Relaxed crystal structures

CuCdGaS3 (C2221), relaxed in r2SCAN:
{"group": "C222_1", "cell": {"a": 16.599, "b": 5.487, "c": 5.447}, "sites": [["Cu", "4a", 0.0759, 0, 0], ["Ga", "4a", 0.4233, 0, 0], ["Cd", "4a", 0.7473, 0, 0], ["S", "4b", 0, 0.7492, 0.25], ["S", "8c", 0.8477, 0.2475, 0.2443]]}

Ba2Cu2Cd2S5 (C2/m), relaxed in r2SCAN:
{"group": "C2/m", "cell": {"a": 14.763, "b": 4.102, "c": 9.236, "beta": 113.6}, "sites": [["Ba", "4i", 0.3296, 0, 0.8036], ["Cu", "4i", 0.3758, 0, 0.4539], ["Cd", "4i", 0.0501, 0, 0.7577], ["S", "2a", 0, 0, 0], ["S", "4i", 0.1282, 0, 0.4402], ["S", "4i", 0.3376, 0, 0.1869]]}

Ba2Cu2Cd2S5 (C2/m), relaxed in r2SCAN:
{"group": "C2/m", "cell": {"a": 13.877, "b": 4.048, "c": 8.872, "beta": 95.68}, "sites": [["Ba", "4i", 0.5505, 0, 0.7244], ["Cu", "4i", 0.2803, 0, 0.5754], ["Cd", "4i", 0.8293, 0, 0.8752], ["S", "2a", 0, 0, 0], ["S", "4i", 0.8764, 0, 0.5726], ["S", "4i", 0.2233, 0, 0.821]]}

Mg2HgCdS4 (I-42m), relaxed in r2SCAN:
{"group": "I-42m", "cell": {"a": 5.793, "c": 11.461}, "sites": [["Mg", "4d", 0, 0.5, 0.25], ["Hg", "2a", 0, 0, 0], ["Cd", "2b", 0, 0, 0.5], ["S", "8i", 0.2479, 0.2479, 0.3672]]}

MgCd3S4 (P-43m), relaxed in r2SCAN:
{"group": "P-43m", "cell": {"a": 5.817}, "sites": [["Mg", "1a", 0, 0, 0], ["Cd", "3c", 0, 0.5, 0.5], ["S", "4e", 0.2433, 0.2433, 0.2433]]}

MgCd3S4 (P-4m2), relaxed in r2SCAN:
{"group": "P-4m2", "cell": {"a": 4.118, "c": 11.607}, "sites": [["Mg", "1a", 0, 0, 0], ["Cd", "2f", 0.5, 0.5, 0.2438], ["Cd", "1d", 0, 0, 0.5], ["S", "2g", 0, 0.5, 0.1151], ["S", "2g", 0, 0.5, 0.6281]]}

Cu2CdSnSeS3 (Cm), relaxed in r2SCANh:
{"group": "Cm", "cell": {"a": 7.992, "b": 7.986, "c": 6.78, "beta": 125.76}, "sites": [["Cu", "4b", 0, 0.2354, 0], ["Cd", "2a", 0.4927, 0, 0.4778], ["Sn", "2a", 0.9878, 0, 0.4852], ["Se", "2a", 0.3775, 0, 0.771], ["S", "2a", 0.885, 0, 0.7586], ["S", "4b", 0.3539, 0.2608, 0.211]]}
